Relaxed surfaces of Cs2AgI (Fm-3m)

Miller indices refer to the conventional cell with roughly a = 9.1 Å. A slab's termination, or an adsorbate's site, needn't be the most stable one. Unless it was free, the lattice is the bulk crystal's, which may come from another functional.

A (110) slab (5 Ag, 10 Cs and 5 I atoms), relaxed in r2SCAN:
20
Lattice="6.4367 0 0 0 9.1029 0 0 0 29.2534" pbc="T T F"
Ag 0 0 8.248
Cs 3.218 2.273 8.248
I 0 4.551 8.182
Cs 3.218 6.83 8.248
I 3.218 0 11.419
Cs 0 2.283 11.394
Ag 3.218 4.551 11.382
Cs 0 6.82 11.394
Ag 0 0 14.627
Cs 3.218 2.278 14.627
I 0 4.551 14.627
Cs 3.218 6.825 14.627
I 3.218 0 17.834
Cs 0 2.283 17.859
Ag 3.218 4.551 17.871
Cs 0 6.82 17.859
Ag 0 0 21.005
Cs 3.218 2.273 21.005
Cs 3.218 6.83 21.005
I 0 4.551 21.071

A (321) slab (9 Ag, 18 Cs and 9 I atoms), relaxed in r2SCAN:
36
Lattice="11.1487 0 0 3.7162 13.9049 0 0 0 26.1114" pbc="T T F"
Cs 10.898 1.852 8.183
Ag 9.064 5.326 8.238
I 5.322 12.285 8.178
Cs 7.184 8.836 8.261
I 7.415 1.031 9.412
Cs 5.621 4.529 9.465
Ag 3.731 7.995 9.495
Cs 12.985 11.459 9.471
Cs 3.818 0.299 10.603
I 1.962 3.803 10.555
Cs 11.244 7.255 10.592
Ag 9.38 10.751 10.625
Ag 11.098 0.066 11.839
Cs 9.251 3.527 11.9
I 7.396 7.026 11.86
Cs 5.505 10.5 11.872
Cs 3.702 6.432 13.05
Ag 5.574 2.98 13.056
I 13.007 9.932 13.056
Cs 11.163 13.433 13.062
Cs 1.898 2.432 14.212
Cs 9.36 9.364 14.239
Ag 11.199 5.893 14.272
I 7.469 12.838 14.251
Cs 7.331 5.66 15.508
Ag 5.485 9.113 15.486
Cs 3.621 12.609 15.52
I 9.186 2.156 15.556
Cs 5.528 1.43 16.647
Cs 13.029 8.405 16.64
Ag 11.134 11.869 16.616
I 3.733 4.928 16.699
Ag 2.084 0.633 17.873
Cs 11.399 4.108 17.928
I 9.543 7.579 17.934
Cs 7.681 11.028 17.85

A (211) slab (7 Ag, 14 Cs and 7 I atoms), relaxed in r2SCAN:
28
Lattice="6.4367 0 0 0 15.7666 0 0 0 27.5287" pbc="T T F"
Cs 3.218 8.902 8.221
I 3.218 12.843 8.186
Cs 3.218 0.99 8.264
Ag 3.218 4.971 8.275
Cs 0 4.099 10.029
I 0 8.025 10.017
Cs 0 11.993 10.049
Ag 0 0.141 10.068
I 3.218 2.593 11.902
Cs 3.218 6.555 11.931
Ag 3.218 10.49 11.891
Cs 3.218 14.417 11.926
Cs 0 1.317 13.772
Ag 0 5.256 13.764
Cs 0 9.194 13.757
I 0 13.139 13.764
Ag 3.218 0.021 15.637
Cs 3.218 3.956 15.598
I 3.218 7.918 15.627
Cs 3.218 11.861 15.603
I 0 2.486 17.511
Cs 0 6.412 17.499
Ag 0 10.37 17.461
Cs 0 14.284 17.48
Cs 3.218 1.609 19.307
Ag 3.218 5.54 19.254
Cs 3.218 9.521 19.264
I 3.218 13.435 19.343

A (331) slab (14 Ag, 28 Cs and 14 I atoms), relaxed in r2SCAN:
56
Lattice="12.8734 0 0 3.2184 14.0285 0 0 0 30.9984" pbc="T T F"
Ag 3.214 13.995 8.276
Cs 6.176 11.949 8.71
Cs 13.125 11.949 8.714
I 9.656 9.966 9.101
I 3.211 9.55 9.226
Cs 12.831 7.424 9.787
Cs 6.481 7.472 9.795
Ag 3.25 5.215 10.34
Ag 9.627 5.252 10.332
Cs 12.892 2.821 10.59
Cs 6.426 3.032 10.886
I 3.367 0.678 11.321
I 9.508 0.699 11.318
Cs 3.213 12.578 11.847
Cs 9.661 12.471 12.033
Ag 6.425 10.341 12.338
Ag 12.885 10.335 12.333
Cs 3.214 8.102 12.866
Cs 9.661 8.146 12.853
I 6.459 5.936 13.427
I 12.853 5.897 13.371
Cs 3.188 3.695 13.901
Cs 9.683 3.689 13.915
Ag 12.872 1.476 14.415
Ag 6.437 1.504 14.475
Cs 6.439 13.302 14.98
Cs 12.87 13.323 14.996
I 3.213 11.097 15.442
I 9.66 11.053 15.557
Cs 6.434 8.848 16.018
Cs 12.876 8.827 16.002
Ag 3.218 6.618 16.524
Ag 9.656 6.646 16.583
Cs 6.467 4.426 17.097
Cs 12.845 4.433 17.083
I 3.196 2.186 17.571
I 9.675 2.225 17.627
Cs 6.441 0.02 18.132
Cs 3.212 14.004 18.145
Ag 6.449 11.809 18.661
Ag 12.862 11.815 18.666
Cs 3.213 9.679 18.965
Cs 9.661 9.572 19.151
I 6.288 7.443 19.678
I 13.02 7.423 19.68
Cs 3.229 5.09 20.112
Cs 9.636 5.3 20.409
Ag 6.405 2.907 20.658
Ag 12.901 2.87 20.666
Cs 3.174 0.65 21.203
Cs 9.697 0.698 21.211
I 9.663 12.6 21.773
I 3.218 12.184 21.897
Cs 6.697 10.201 22.289
Cs 12.621 10.202 22.284
Ag 9.659 8.155 22.722
